Relaxed structures from a DFT study of Mo on Zr's site in free-standing monolayer 1T-ZrS2

They can include metastable forms and reference structures, such as a clean host or a free molecule. Learned potentials proposed many of the starting structures, and made any amorphous part.

A slab (MoS72Zr35, charge +2), relaxed in r2SCAN+rVV10:
108
Lattice="22.0701 0 0 -11.035 19.1132 0 0 0 19" pbc="T T F"
S -1.848 7.403 8.028
S 1.851 7.401 8.028
S -3.698 10.607 8.012
S 0.002 10.604 7.983
S 3.7 10.606 8.012
S -5.548 13.812 8.025
S -1.851 13.812 7.982
S 1.852 13.811 7.981
S 5.55 13.811 8.021
S -3.7 17.015 8.027
S 0 17.015 8.012
S 3.698 17.016 8.022
S 1.751 1.006 8.135
S 5.434 1.029 8.129
S 16.633 1.035 8.117
S 20.314 1.018 8.099
S 9.184 1.074 8.06
S 12.886 1.075 8.058
S 0 4.186 8.14
S 3.609 4.19 8.126
S 7.334 4.234 8.09
S 11.035 4.245 8.081
S 14.736 4.235 8.089
S 18.458 4.193 8.122
S 5.52 7.415 8.06
S 9.193 7.434 8.079
S 12.877 7.434 8.079
S 16.549 7.416 8.058
S 7.373 10.624 8.055
S 11.035 10.645 8.084
S 14.699 10.623 8.056
S 9.211 13.895 8.117
S 12.862 13.896 8.124
S -7.41 17.022 8.145
S 7.409 17.02 8.132
S 11.045 17.091 8.122
Mo 22.044 0.004 9.115
Zr 0.002 6.416 9.44
Zr -1.842 9.568 9.432
Zr 1.842 9.567 9.434
Zr -3.67 12.737 9.431
Zr 0 12.743 9.397
Zr 3.671 12.732 9.43
Zr -5.48 15.909 9.441
Zr -1.829 15.927 9.433
Zr 1.827 15.924 9.43
Zr 5.477 15.902 9.431
Zr 7.376 0.022 9.487
Zr 11.033 0.002 9.497
Zr 14.686 0.02 9.485
Zr 5.506 3.178 9.531
Zr 9.194 3.194 9.524
Zr 12.873 3.195 9.523
Zr 16.56 3.18 9.53
Zr 3.707 6.378 9.492
Zr 7.363 6.366 9.523
Zr 11.034 6.372 9.51
Zr 14.706 6.366 9.523
Zr 18.36 6.384 9.486
Zr -5.519 9.558 9.495
Zr 5.52 9.555 9.496
Zr 9.205 9.554 9.519
Zr 12.868 9.554 9.519
Zr 7.366 12.711 9.482
Zr 14.709 12.715 9.482
Zr 11.041 12.755 9.522
Zr -1.819 3.271 9.688
Zr 1.814 3.259 9.691
Zr -9.114 15.911 9.703
Zr 9.115 15.906 9.682
Zr -7.306 19.052 9.704
Zr 7.29 19.053 9.679
S -0.008 1.904 10.873
S 11.036 2.111 10.945
S -3.659 8.502 10.909
S 0.001 8.507 10.883
S 3.661 8.502 10.909
S 7.347 8.503 10.943
S 14.724 8.503 10.942
S -5.502 11.694 10.906
S -1.828 11.687 10.862
S 1.831 11.688 10.862
S 5.505 11.697 10.905
S 9.187 11.695 10.948
S 12.883 11.694 10.948
S -3.666 14.86 10.882
S 0.002 14.855 10.862
S 3.671 14.862 10.878
S -1.842 18.032 10.909
S 1.845 18.032 10.907
S -9.376 18.154 10.885
S 9.384 18.167 10.867
S 3.662 2.118 11.019
S 7.352 2.11 10.955
S 14.719 2.109 10.953
S 18.409 2.11 11.006
S 5.504 5.311 10.955
S 9.195 5.309 10.958
S 12.876 5.309 10.958
S 16.568 5.313 10.953
S -1.816 5.356 10.994
S 1.815 5.353 10.993
S 11.035 8.499 10.955
S -7.3 14.859 10.994
S 7.307 14.867 10.988
S 11.029 14.885 11.011
S -5.484 18.006 10.996
S 5.491 18.009 10.988

A slab (MoS72Zr35, net moment 2 μB), relaxed in r2SCAN+rVV10:
108
Lattice="22.0701 0 0 -11.035 19.1132 0 0 0 19" pbc="T T F"
S 11.036 10.622 8.048
S -5.519 13.81 8.05
S 5.519 13.811 8.048
S 9.199 13.813 8.026
S 12.873 13.813 8.028
S -7.356 17.016 8.037
S 7.356 17.015 8.033
S 11.037 17.074 8.014
S 1.746 1.024 8.099
S 20.324 1.024 8.097
S 5.483 1.06 8.065
S 9.185 1.061 8.064
S 12.883 1.061 8.063
S 16.585 1.06 8.063
S 0.002 4.206 8.104
S 3.644 4.224 8.094
S 7.346 4.241 8.069
S 11.035 4.243 8.068
S 14.723 4.242 8.068
S 18.426 4.225 8.092
S -1.83 7.416 8.076
S 1.83 7.416 8.076
S 5.509 7.424 8.068
S 9.194 7.43 8.061
S 12.877 7.43 8.061
S 16.562 7.424 8.069
S -3.675 10.614 8.061
S -0.001 10.611 8.064
S 3.675 10.614 8.06
S 7.355 10.62 8.054
S 14.715 10.62 8.056
S -1.841 13.804 8.055
S 1.841 13.804 8.054
S -3.687 16.996 8.058
S 0 16.994 8.056
S 3.686 16.996 8.056
Zr 9.229 15.972 9.425
Zr 12.839 15.969 9.425
Mo 0.006 0 9.501
Zr 3.651 0.001 9.502
Zr 7.347 0 9.502
Zr 11.036 0 9.499
Zr 14.725 0.001 9.499
Zr 18.423 0 9.498
Zr 5.499 3.185 9.506
Zr 9.19 3.185 9.507
Zr 12.879 3.185 9.508
Zr 16.569 3.186 9.503
Zr -3.669 6.352 9.512
Zr -0.001 6.357 9.527
Zr 3.671 6.355 9.51
Zr 7.353 6.371 9.503
Zr 11.036 6.372 9.501
Zr 14.718 6.371 9.502
Zr -5.517 9.556 9.499
Zr -1.841 9.55 9.507
Zr 1.84 9.551 9.506
Zr 5.518 9.557 9.498
Zr 9.195 9.562 9.49
Zr 12.876 9.564 9.491
Zr -3.683 12.742 9.495
Zr 0 12.741 9.495
Zr 3.683 12.743 9.494
Zr -7.365 12.759 9.488
Zr 7.366 12.759 9.484
Zr 11.034 12.758 9.472
Zr -5.535 15.928 9.494
Zr -1.845 15.928 9.49
Zr 1.844 15.929 9.491
Zr 5.534 15.929 9.492
Zr -1.804 3.14 9.573
Zr 1.803 3.146 9.577
S 7.349 2.118 10.942
S 11.035 2.12 10.941
S 14.722 2.118 10.941
S 5.516 5.305 10.949
S 9.194 5.31 10.942
S 12.876 5.31 10.942
S 16.553 5.303 10.949
S -3.68 8.494 10.943
S 0 8.491 10.95
S 3.68 8.494 10.941
S 7.36 8.499 10.937
S 11.035 8.502 10.933
S 14.71 8.499 10.937
S -5.526 11.689 10.93
S -1.841 11.684 10.936
S 1.842 11.684 10.935
S 5.527 11.69 10.928
S 9.204 11.697 10.921
S 12.865 11.696 10.922
S -7.391 14.889 10.907
S -3.688 14.871 10.93
S 0 14.87 10.929
S 3.689 14.872 10.929
S 7.391 14.889 10.904
S 11.035 14.906 10.895
S -9.29 18.088 10.905
S -5.551 18.052 10.937
S -1.848 18.052 10.935
S 1.848 18.052 10.934
S 5.55 18.053 10.934
S 9.287 18.088 10.901
S 0 2.041 10.986
S 3.679 2.098 10.966
S 18.391 2.098 10.962
S -1.837 5.3 10.97
S 1.837 5.302 10.972

A slab (MoS72Zr35, charge +1, net moment 1 μB), relaxed in r2SCAN+rVV10:
108
Lattice="22.0701 0 0 -11.035 19.1132 0 0 0 19" pbc="T T F"
S 5.526 1.068 8.046
S 16.54 1.102 8.017
S 3.688 4.253 8.047
S 9.224 13.774 8.018
S 7.376 17.002 8.012
S 1.731 0.999 8.089
S 20.382 0.968 8.131
S 9.194 1.066 8.084
S 12.885 1.074 8.085
S -0.028 4.231 8.058
S 18.403 4.226 8.091
S 7.366 4.253 8.083
S 11.044 4.254 8.105
S 14.72 4.251 8.106
S -1.832 7.422 8.085
S 1.838 7.419 8.082
S 5.52 7.429 8.086
S 9.206 7.438 8.106
S 12.877 7.434 8.109
S 16.554 7.428 8.099
S -3.679 10.618 8.088
S -0.001 10.614 8.077
S 3.682 10.61 8.072
S 7.373 10.622 8.086
S 11.04 10.622 8.105
S 14.71 10.622 8.098
S -5.523 13.816 8.084
S -1.844 13.805 8.077
S 1.837 13.803 8.06
S 5.531 13.792 8.052
S 12.861 13.823 8.088
S -7.384 16.975 8.056
S -3.69 16.996 8.081
S -0.005 16.997 8.071
S 3.675 17.008 8.052
S 11.028 17.169 8.13
Zr 3.64 0.038 9.402
Zr 18.306 0.057 9.352
Zr 1.853 3.132 9.401
Zr 9.202 15.826 9.352
Zr 11.014 0.005 9.509
Zr -1.823 3.163 9.52
Zr 5.518 3.186 9.51
Zr 9.194 3.186 9.529
Zr -3.658 6.372 9.512
Zr 0.016 6.35 9.53
Zr 3.664 6.356 9.536
Zr 7.356 6.369 9.53
Zr 14.713 6.382 9.544
Zr 5.511 9.535 9.51
Zr -5.508 9.562 9.529
Zr -1.835 9.551 9.523
Zr 1.835 9.551 9.512
Zr 12.884 9.551 9.543
Zr -3.681 12.748 9.521
Zr -0.008 12.738 9.514
Zr 3.669 12.742 9.491
Zr 7.331 12.71 9.525
Zr -7.345 12.758 9.511
Zr -1.846 15.927 9.511
Zr 1.834 15.92 9.491
Zr 5.517 15.927 9.454
Zr -9.207 15.953 9.515
Zr -5.527 15.952 9.528
Zr -3.698 19.108 9.533
Zr 3.638 19.107 9.524
Zr 12.871 3.192 9.551
Zr 16.549 3.227 9.553
Zr 11.031 6.369 9.556
Zr 9.2 9.551 9.551
Zr 11.069 12.719 9.552
Mo 10.843 19.005 9.753
S 0.032 2.014 10.914
S 3.658 2.112 10.903
S 18.405 2.062 10.923
S 1.838 5.252 10.931
S 1.848 11.685 10.944
S 0.009 14.872 10.943
S 3.704 14.881 10.919
S 7.404 14.921 10.893
S 10.989 14.909 10.921
S 1.855 18.045 10.95
S -9.276 18.133 10.911
S -5.567 18.079 10.93
S 5.589 18.065 10.892
S 7.342 2.124 10.957
S 11.033 2.114 10.969
S 14.729 2.108 10.965
S -1.828 5.267 10.961
S 5.511 5.296 10.959
S 9.19 5.306 10.978
S 12.883 5.309 10.988
S 16.572 5.308 10.98
S -3.67 8.485 10.963
S 0.005 8.483 10.956
S 3.679 8.494 10.957
S 7.348 8.497 10.97
S 11.04 8.502 10.988
S 14.723 8.501 10.981
S -5.522 11.694 10.963
S -1.837 11.682 10.956
S 5.52 11.698 10.95
S 9.191 11.702 10.965
S 12.883 11.699 10.978
S -7.389 14.898 10.958
S -3.686 14.877 10.955
S -1.839 18.053 10.956
S 9.243 18.078 10.985

A slab (MoS72Zr35, charge +2), relaxed in HSE06:
108
Lattice="22.0655 0 0 -11.0328 19.1093 0 0 0 19" pbc="T T F"
S -1.848 7.413 8.032
S 1.847 7.412 8.032
S -3.694 10.61 8.033
S 0 10.609 8.012
S 3.693 10.609 8.031
S -5.54 13.805 8.043
S -1.848 13.806 8.016
S 1.846 13.806 8.015
S 5.54 13.804 8.04
S -3.693 17.002 8.039
S -0.001 17.002 8.032
S 3.691 17.003 8.037
S 1.746 1.006 8.093
S 5.432 1.025 8.114
S 16.631 1.026 8.11
S 20.318 1.01 8.081
S 9.182 1.064 8.052
S 12.882 1.065 8.052
S 0 4.196 8.127
S 3.605 4.192 8.111
S 7.329 4.232 8.072
S 11.032 4.241 8.06
S 14.735 4.233 8.071
S 18.458 4.194 8.108
S 5.515 7.422 8.052
S 9.188 7.437 8.063
S 12.877 7.438 8.064
S 16.55 7.423 8.053
S 7.365 10.626 8.058
S 11.033 10.648 8.082
S 14.701 10.626 8.06
S 9.206 13.889 8.12
S 12.861 13.89 8.123
S -7.4 17.009 8.138
S 7.399 17.009 8.133
S 11.035 17.09 8.09
Mo 11.024 19.107 9.053
Zr 0.001 6.42 9.432
Zr -1.842 9.567 9.448
Zr 1.842 9.567 9.448
Zr 0 12.74 9.43
Zr -5.473 15.9 9.445
Zr 5.472 15.899 9.439
Zr 7.379 0.022 9.478
Zr 11.031 0.002 9.494
Zr 14.683 0.022 9.476
Zr 5.5 3.176 9.506
Zr 9.191 3.194 9.496
Zr 12.873 3.194 9.496
Zr 16.564 3.177 9.504
Zr 3.708 6.38 9.474
Zr 7.361 6.363 9.498
Zr 11.032 6.37 9.479
Zr 14.703 6.364 9.498
Zr 18.356 6.383 9.472
Zr -5.518 9.554 9.497
Zr 5.517 9.553 9.495
Zr 9.203 9.552 9.504
Zr 12.862 9.552 9.505
Zr -3.669 12.731 9.455
Zr 3.668 12.731 9.452
Zr 7.36 12.705 9.484
Zr 14.705 12.707 9.486
Zr 11.034 12.758 9.519
Zr -1.827 15.922 9.453
Zr 1.827 15.921 9.451
Zr -1.813 3.275 9.666
Zr 1.81 3.27 9.669
Zr -9.104 15.904 9.681
Zr 9.104 15.902 9.674
Zr -7.297 19.043 9.675
Zr 7.29 19.043 9.666
S -0.004 1.891 10.819
S -9.4 18.166 10.824
S 9.401 18.171 10.818
S 7.349 2.114 10.925
S 11.032 2.119 10.917
S 14.717 2.114 10.923
S 5.503 5.308 10.924
S 9.194 5.308 10.923
S 12.871 5.308 10.923
S 16.562 5.308 10.923
S -3.664 8.491 10.903
S 0 8.497 10.884
S 3.664 8.491 10.902
S 7.349 8.494 10.921
S 11.032 8.49 10.928
S 14.716 8.493 10.922
S -5.509 11.687 10.91
S -1.832 11.68 10.88
S 1.833 11.68 10.879
S 5.509 11.688 10.907
S 9.186 11.688 10.934
S 12.878 11.687 10.936
S -3.671 14.86 10.893
S 0.001 14.856 10.881
S 3.672 14.861 10.889
S -1.845 18.039 10.904
S 1.846 18.038 10.903
S 3.657 2.114 10.981
S 18.408 2.112 10.975
S -1.816 5.351 10.971
S 1.816 5.351 10.971
S -7.307 14.861 10.984
S 7.307 14.863 10.98
S 11.03 14.889 10.988
S -5.491 18.01 10.978
S 5.493 18.01 10.975

A slab (MoS72Zr35, charge +1, net moment 1 μB), relaxed in HSE06:
108
Lattice="22.0655 0 0 -11.0328 19.1093 0 0 0 19" pbc="T T F"
S 5.524 1.064 8.042
S 16.532 1.105 8.008
S 3.684 4.251 8.041
S 5.531 13.79 8.049
S 9.224 13.766 8.009
S 3.675 17.005 8.05
S 7.38 17.001 8.012
S 1.722 0.995 8.091
S 20.387 0.963 8.139
S 9.19 1.064 8.082
S 12.88 1.072 8.082
S -0.032 4.231 8.056
S 14.714 4.249 8.098
S 18.398 4.225 8.085
S 7.363 4.251 8.076
S 11.039 4.251 8.099
S -1.831 7.421 8.081
S 1.836 7.418 8.079
S 5.516 7.427 8.08
S 9.202 7.435 8.098
S 12.872 7.432 8.1
S 16.55 7.426 8.09
S -3.678 10.616 8.083
S -0.001 10.612 8.074
S 3.68 10.608 8.069
S 7.369 10.619 8.081
S 11.037 10.619 8.098
S 14.706 10.62 8.09
S -5.521 13.813 8.081
S -1.843 13.803 8.075
S 1.836 13.8 8.057
S 12.858 13.821 8.086
S -7.384 16.966 8.057
S -3.691 16.991 8.079
S -0.006 16.993 8.07
S 11.028 17.174 8.141
Zr 18.292 0.066 9.333
Zr 9.203 15.809 9.333
Zr 3.632 0.039 9.391
Zr 1.849 3.125 9.39
Zr 5.518 15.926 9.444
Zr 11.007 0.004 9.501
Zr -1.825 3.17 9.514
Zr 5.514 3.184 9.492
Zr 9.189 3.184 9.517
Zr 12.865 3.191 9.537
Zr 16.542 3.231 9.54
Zr 0.017 6.35 9.521
Zr -3.659 6.375 9.497
Zr 3.661 6.352 9.522
Zr 7.352 6.366 9.516
Zr 11.026 6.366 9.541
Zr 14.707 6.381 9.528
Zr -1.834 9.55 9.51
Zr 1.835 9.55 9.503
Zr 5.507 9.531 9.5
Zr 9.196 9.547 9.536
Zr 12.88 9.546 9.528
Zr -5.507 9.56 9.514
Zr -3.679 12.746 9.511
Zr -0.008 12.735 9.505
Zr 3.667 12.74 9.48
Zr 7.326 12.703 9.514
Zr 11.069 12.711 9.541
Zr -7.341 12.753 9.497
Zr -9.199 15.943 9.514
Zr -5.525 15.95 9.521
Zr -1.845 15.924 9.504
Zr 1.834 15.916 9.481
Zr -3.701 19.104 9.523
Zr 3.631 19.103 9.515
Mo 10.828 18.992 9.759
S 0.025 2.014 10.897
S 3.656 2.111 10.882
S 7.338 2.124 10.938
S 14.724 2.109 10.945
S 18.394 2.062 10.903
S 1.836 5.249 10.912
S -1.831 5.27 10.944
S 5.508 5.293 10.937
S -3.671 8.483 10.942
S 0.004 8.482 10.939
S 3.678 8.491 10.939
S 7.346 8.494 10.949
S -5.522 11.689 10.943
S -1.837 11.679 10.939
S 1.849 11.683 10.926
S 5.518 11.694 10.933
S 9.188 11.696 10.945
S -7.384 14.888 10.945
S -3.685 14.872 10.939
S 0.009 14.869 10.927
S 3.705 14.878 10.9
S 7.408 14.919 10.871
S 10.982 14.899 10.903
S -1.841 18.049 10.94
S 1.854 18.041 10.934
S -9.278 18.125 10.896
S -5.569 18.075 10.913
S 5.591 18.065 10.871
S 11.029 2.115 10.95
S 9.187 5.304 10.957
S 12.878 5.309 10.966
S 16.567 5.31 10.958
S 11.036 8.499 10.965
S 14.719 8.498 10.958
S 12.882 11.692 10.958
S 9.252 18.082 10.992

A slab (MoS72Zr35, net moment 2 μB), relaxed in HSE06:
108
Lattice="22.0655 0 0 -11.0328 19.1093 0 0 0 19" pbc="T T F"
S 9.196 13.809 8.036
S 12.87 13.808 8.037
S -7.356 17.01 8.046
S 7.356 17.01 8.046
S 11.034 17.065 8.026
S 1.743 1.025 8.106
S 20.321 1.025 8.108
S 5.482 1.06 8.072
S 9.184 1.06 8.072
S 12.88 1.06 8.071
S 16.582 1.059 8.071
S 0.001 4.211 8.11
S 3.645 4.225 8.099
S 7.345 4.24 8.076
S 11.032 4.241 8.075
S 14.719 4.241 8.075
S 18.422 4.225 8.098
S -1.83 7.417 8.084
S 1.83 7.417 8.084
S 5.508 7.423 8.075
S 9.192 7.427 8.069
S 12.874 7.427 8.069
S 16.558 7.423 8.076
S -3.675 10.613 8.07
S 0 10.611 8.073
S 3.675 10.613 8.068
S 7.353 10.617 8.063
S 11.033 10.617 8.055
S 14.712 10.618 8.064
S -5.518 13.807 8.059
S -1.841 13.802 8.065
S 1.84 13.802 8.064
S 5.518 13.808 8.058
S -3.686 16.992 8.067
S 0 16.99 8.066
S 3.686 16.992 8.066
Zr 9.227 15.964 9.432
Zr 12.836 15.961 9.429
Mo 0.008 -0.001 9.498
Zr 3.65 0 9.501
Zr 7.345 0 9.501
Zr 11.034 0 9.5
Zr 14.723 0.001 9.5
Zr 18.42 0 9.501
Zr 5.498 3.185 9.505
Zr 9.188 3.184 9.507
Zr 12.877 3.184 9.507
Zr 16.566 3.185 9.502
Zr -3.669 6.353 9.512
Zr 0 6.358 9.528
Zr 3.67 6.355 9.51
Zr 7.351 6.369 9.503
Zr 11.033 6.37 9.502
Zr 14.715 6.369 9.503
Zr -1.84 9.55 9.509
Zr 1.84 9.55 9.508
Zr -5.516 9.554 9.5
Zr 5.516 9.555 9.499
Zr 9.193 9.559 9.491
Zr 12.873 9.56 9.492
Zr -3.682 12.74 9.498
Zr 0 12.739 9.497
Zr 3.682 12.741 9.496
Zr -7.363 12.755 9.49
Zr 7.364 12.756 9.486
Zr 11.032 12.752 9.472
Zr -5.534 15.925 9.496
Zr -1.845 15.925 9.493
Zr 1.844 15.926 9.493
Zr 5.533 15.926 9.496
Zr -1.804 3.144 9.57
Zr 1.802 3.149 9.572
S 7.346 2.117 10.935
S 11.033 2.119 10.935
S 14.719 2.118 10.933
S 5.514 5.303 10.941
S 9.192 5.308 10.936
S 12.873 5.308 10.936
S 16.551 5.301 10.941
S -3.68 8.492 10.937
S 0.001 8.492 10.945
S 3.68 8.492 10.936
S 7.358 8.496 10.93
S 11.032 8.499 10.926
S 14.707 8.496 10.931
S -5.525 11.686 10.925
S -1.841 11.682 10.932
S 1.841 11.682 10.931
S 5.525 11.686 10.923
S 9.202 11.693 10.915
S 12.863 11.692 10.916
S -7.388 14.884 10.902
S -3.687 14.869 10.925
S 0 14.868 10.925
S 3.687 14.868 10.924
S 7.388 14.884 10.901
S 11.033 14.898 10.891
S -5.551 18.05 10.93
S -1.849 18.049 10.929
S 1.847 18.049 10.929
S 5.549 18.049 10.929
S -9.29 18.084 10.895
S 9.289 18.084 10.893
S 0.001 2.044 10.974
S 3.677 2.099 10.954
S 18.388 2.1 10.954
S -1.836 5.301 10.963
S 1.837 5.302 10.964

A slab (MoS72Zr35, charge -1, net moment 3 μB), relaxed in r2SCAN+rVV10:
108
Lattice="22.0701 0 0 -11.035 19.1132 0 0 0 19" pbc="T T F"
S 1.789 1.033 8.043
S 20.28 1.033 8.043
S 7.351 4.244 8.047
S 11.035 4.244 8.048
S 14.719 4.244 8.045
S 9.193 7.435 8.049
S 12.877 7.435 8.048
S 11.035 10.626 8.047
S 11.036 17.046 8.043
S 5.498 1.05 8.057
S 16.571 1.049 8.057
S 9.191 1.054 8.058
S 12.879 1.054 8.059
S 0.001 4.235 8.058
S 3.658 4.237 8.058
S 18.412 4.238 8.056
S -1.829 7.428 8.071
S 1.829 7.429 8.071
S 5.508 7.433 8.059
S 16.562 7.433 8.058
S -3.672 10.622 8.069
S 0 10.618 8.077
S 3.673 10.622 8.07
S 7.352 10.626 8.059
S 14.718 10.627 8.059
S -5.517 13.814 8.071
S -1.839 13.804 8.077
S 1.84 13.805 8.077
S 5.517 13.815 8.071
S 9.195 13.826 8.058
S 12.875 13.827 8.059
S -7.367 16.996 8.059
S -3.687 16.983 8.07
S 0.001 16.983 8.07
S 3.687 16.984 8.071
S 7.368 16.995 8.058
Zr 3.586 -0.001 9.5
Zr 7.324 0 9.5
Zr 11.035 0 9.5
Zr 14.745 0 9.501
Zr 18.481 0.002 9.498
Zr -1.795 3.107 9.498
Zr 1.792 3.108 9.499
Zr 5.489 3.168 9.471
Zr 9.186 3.18 9.486
Zr 12.882 3.179 9.487
Zr 16.576 3.173 9.469
Zr -3.661 6.343 9.499
Zr 0.002 6.342 9.527
Zr 3.664 6.343 9.501
Zr 7.347 6.366 9.486
Zr 11.035 6.371 9.482
Zr 14.723 6.368 9.485
Zr -1.84 9.546 9.515
Zr 1.84 9.546 9.514
Zr -5.517 9.557 9.499
Zr 5.518 9.557 9.501
Zr 9.195 9.566 9.487
Zr 12.876 9.568 9.486
Zr -3.688 12.747 9.515
Zr 0 12.742 9.519
Zr 3.688 12.747 9.516
Zr -7.372 12.771 9.502
Zr 7.373 12.77 9.499
Zr 11.034 12.771 9.474
Zr -5.544 15.944 9.526
Zr -1.848 15.934 9.514
Zr 1.847 15.934 9.516
Zr 5.543 15.944 9.526
Zr 9.239 16.007 9.501
Zr 12.828 16.003 9.5
Mo -11.034 19.111 9.5
S 3.668 2.117 10.94
S 7.347 2.13 10.929
S 11.035 2.13 10.931
S 14.724 2.131 10.929
S 18.402 2.118 10.939
S -1.84 5.286 10.941
S 1.84 5.287 10.942
S 5.519 5.298 10.929
S 9.195 5.309 10.924
S 12.875 5.309 10.923
S 16.551 5.298 10.928
S -3.683 8.486 10.941
S 3.683 8.486 10.942
S 7.362 8.492 10.932
S 11.035 8.495 10.924
S 14.709 8.492 10.93
S -5.526 11.68 10.942
S 5.528 11.681 10.942
S 9.206 11.685 10.93
S 12.864 11.684 10.93
S -7.376 14.876 10.943
S 7.377 14.877 10.942
S 11.036 14.878 10.941
S -5.537 18.064 10.941
S -1.844 18.06 10.941
S 1.844 18.06 10.942
S 5.537 18.064 10.942
S 0 2.068 10.955
S 0 8.488 10.954
S -1.842 11.678 10.952
S 1.843 11.678 10.953
S -3.684 14.87 10.953
S 0 14.87 10.953
S 3.685 14.87 10.954
S -9.244 18.079 10.957
S 9.245 18.08 10.955

A slab (MoS72Zr35, charge -1, net moment 3 μB), relaxed in HSE06:
108
Lattice="22.0655 0 0 -11.0328 19.1093 0 0 0 19" pbc="T T F"
S 11.033 10.622 8.049
S 1.799 1.034 8.054
S 20.269 1.04 8.055
S 5.499 1.05 8.068
S 9.189 1.054 8.065
S 12.875 1.054 8.063
S 16.567 1.051 8.063
S -0.002 4.236 8.068
S 3.661 4.239 8.064
S 7.35 4.243 8.052
S 11.033 4.244 8.054
S 14.716 4.244 8.052
S 18.408 4.238 8.066
S -1.828 7.427 8.078
S 1.828 7.426 8.078
S 5.507 7.432 8.064
S 9.192 7.433 8.053
S 12.874 7.432 8.054
S 16.558 7.432 8.065
S -3.672 10.62 8.076
S 0 10.615 8.082
S 3.672 10.619 8.075
S 7.35 10.624 8.064
S 14.716 10.624 8.064
S -5.515 13.812 8.077
S -1.84 13.803 8.082
S 1.84 13.802 8.081
S 5.515 13.813 8.077
S 9.191 13.824 8.065
S 12.875 13.822 8.061
S -7.363 16.995 8.067
S -3.686 16.981 8.078
S 0 16.98 8.075
S 3.687 16.979 8.076
S 7.366 16.99 8.069
S 11.028 17.034 8.053
Mo 0 -0.002 9.501
Zr 3.588 0 9.508
Zr 7.323 0.001 9.5
Zr 11.033 0 9.498
Zr 14.743 0.001 9.496
Zr 18.476 0.002 9.499
Zr -1.794 3.108 9.506
Zr 1.793 3.108 9.495
Zr 5.49 3.17 9.474
Zr 9.185 3.179 9.483
Zr 12.879 3.179 9.483
Zr 16.573 3.172 9.472
Zr -3.661 6.342 9.499
Zr 0.001 6.342 9.529
Zr 3.662 6.342 9.5
Zr 7.346 6.366 9.483
Zr 11.033 6.37 9.483
Zr 14.72 6.367 9.484
Zr -1.841 9.545 9.515
Zr 1.84 9.545 9.513
Zr -5.516 9.555 9.499
Zr 5.516 9.555 9.499
Zr 9.192 9.564 9.483
Zr 12.873 9.566 9.482
Zr -3.687 12.744 9.514
Zr 0 12.74 9.514
Zr 3.687 12.743 9.513
Zr -7.371 12.769 9.5
Zr 7.372 12.768 9.497
Zr 11.032 12.768 9.468
Zr -5.541 15.94 9.526
Zr -1.847 15.931 9.515
Zr 1.846 15.931 9.514
Zr 5.54 15.939 9.527
Zr -9.24 16.001 9.494
Zr 9.236 16.003 9.509
S 0.005 2.076 10.948
S 3.668 2.121 10.934
S 7.347 2.13 10.922
S 11.033 2.13 10.922
S 14.719 2.129 10.919
S 18.396 2.117 10.934
S -1.841 5.291 10.938
S 1.841 5.287 10.934
S 5.518 5.299 10.921
S 9.193 5.308 10.915
S 12.872 5.308 10.915
S 16.548 5.298 10.921
S -3.682 8.486 10.934
S 0.001 8.489 10.947
S 3.682 8.486 10.933
S 7.361 8.491 10.921
S 11.033 8.495 10.915
S 14.704 8.491 10.922
S -5.525 11.678 10.934
S -1.841 11.677 10.944
S 1.841 11.677 10.943
S 5.525 11.678 10.932
S 9.204 11.683 10.918
S 12.861 11.682 10.919
S -7.374 14.872 10.933
S -3.683 14.866 10.946
S 0 14.866 10.944
S 3.682 14.865 10.946
S 7.371 14.869 10.937
S 11.037 14.872 10.932
S -9.237 18.068 10.949
S -5.53 18.058 10.938
S -1.842 18.056 10.934
S 1.844 18.056 10.932
S 5.531 18.06 10.934
S 9.234 18.074 10.951
